Relaxed structures: Ca(111) on Mo2C(101) (ζ-Fe2N structure)

The metal film is strained to fit the substrate, and the learned potential PET-MAD placed it. DFT then relaxed the substrate's upper half and the film's two nearest planes, with the rest of the film rigid.

The strained film alone (24 Ca atoms), relaxed in r2SCAN+rVV10:
24
Lattice="-7.0197 0 0 0 -12.0799 0 0 0 31.9904" pbc="T T F"
Ca -3.932 -10.219 16.949
Ca -0.423 -8.189 16.974
Ca -3.927 -6.171 16.962
Ca -0.446 -4.176 16.966
Ca -3.945 -2.153 16.966
Ca -0.444 -0.138 16.965
Ca -6.255 -10.206 20.034
Ca -2.752 -8.193 20.03
Ca -6.256 -6.174 20.039
Ca -2.752 -4.16 20.039
Ca -6.261 -2.151 20.035
Ca -2.752 -0.14 20.037
Ca -1.556 -10.199 23.178
Ca -5.066 -8.185 23.178
Ca -1.556 -6.172 23.178
Ca -5.066 -4.159 23.178
Ca -1.556 -2.145 23.178
Ca -5.066 -0.132 23.178
Ca -3.895 -10.199 26.381
Ca -0.386 -8.185 26.381
Ca -3.895 -6.172 26.381
Ca -0.386 -4.159 26.381
Ca -3.895 -2.145 26.381
Ca -0.386 -0.132 26.381

The substrate's slab alone (24 C and 48 Mo atoms), relaxed in r2SCAN+rVV10:
72
Lattice="-7.0197 0 0 0 -12.0799 0 0 0 31.9904" pbc="T T F"
C -4.729 -9.807 5.515
Mo -6.095 -8.302 5.5
C -4.725 -6.781 5.513
C -4.729 -3.767 5.515
Mo -6.095 -2.262 5.5
C -4.725 -0.741 5.513
C -1.283 -11.378 5.687
Mo -6.236 -11.321 5.655
Mo -6.236 -5.281 5.655
C -1.283 -5.338 5.687
Mo -3.352 -11.323 6.053
Mo -3.352 -5.283 6.053
Mo -3.399 -8.304 6.266
Mo -3.399 -2.264 6.266
Mo -1.224 -9.769 7.119
Mo -1.224 -3.729 7.119
Mo -1.192 -6.74 7.238
Mo -1.192 -0.7 7.238
C -6.771 -8.296 7.381
C -6.771 -2.256 7.381
Mo -5.309 -9.838 7.677
Mo -5.303 -6.77 7.677
Mo -5.309 -3.798 7.677
Mo -5.303 -0.73 7.677
Mo -3.076 -11.364 8.804
Mo -3.107 -8.267 8.815
Mo -3.076 -5.324 8.804
Mo -3.107 -2.227 8.815
C -5.149 -11.341 9.147
C -1.639 -9.799 9.147
C -5.149 -5.301 9.147
C -1.639 -3.759 9.147
Mo -0.207 -11.344 9.407
Mo -0.174 -8.324 9.443
Mo -0.207 -5.304 9.407
Mo -0.174 -2.284 9.443
Mo -5.028 -9.783 10.595
Mo -4.974 -6.751 10.619
Mo -5.028 -3.743 10.595
Mo -4.974 -0.711 10.619
C -3.574 -8.304 10.935
C -0.042 -6.798 10.872
C -3.574 -2.264 10.935
C -0.042 -0.758 10.872
Mo -2.115 -6.786 11.14
Mo -2.115 -0.746 11.14
Mo -2.144 -9.827 11.163
Mo -2.144 -3.787 11.163
Mo -6.925 -11.388 12.394
Mo -6.96 -8.282 12.398
Mo -6.925 -5.348 12.394
Mo -6.96 -2.242 12.398
C -1.979 -11.365 12.645
C -5.508 -9.816 12.638
C -1.979 -5.325 12.645
C -5.508 -3.776 12.638
Mo -4.039 -11.343 12.88
Mo -4.039 -5.303 12.88
Mo -4.011 -8.367 12.981
Mo -4.011 -2.328 12.981
Mo -1.744 -9.634 13.834
Mo -1.744 -3.594 13.834
Mo -1.925 -6.881 14.031
Mo -1.925 -0.841 14.031
C -3.908 -6.756 14.413
Mo -5.931 -6.748 14.387
Mo -5.931 -0.708 14.387
C -3.908 -0.716 14.413
Mo -6.163 -9.817 14.516
Mo -6.163 -3.777 14.516
C -0.405 -8.203 14.704
C -0.405 -2.163 14.704

The strained film alone (24 Ca atoms), relaxed in r2SCAN+rVV10:
24
Lattice="-7.0197 0 0 0 -12.0799 0 0 0 31.9904" pbc="T T F"
Ca -4.578 -10.096 17.01
Ca -1.068 -8.083 17.01
Ca -4.578 -6.069 17.01
Ca -1.068 -4.056 17.01
Ca -4.578 -2.043 17.01
Ca -1.068 -0.029 17.01
Ca -6.901 -10.096 20.121
Ca -3.391 -8.083 20.121
Ca -6.901 -6.069 20.121
Ca -3.391 -4.056 20.121
Ca -6.901 -2.043 20.121
Ca -3.391 -0.029 20.121
Ca -2.217 -10.1 23.312
Ca -5.727 -8.086 23.312
Ca -2.217 -6.073 23.312
Ca -5.727 -4.06 23.312
Ca -2.217 -2.046 23.312
Ca -5.727 -0.033 23.312
Ca -4.557 -10.1 26.516
Ca -1.047 -8.086 26.516
Ca -4.557 -6.073 26.516
Ca -1.047 -4.06 26.516
Ca -4.557 -2.046 26.516
Ca -1.047 -0.033 26.516
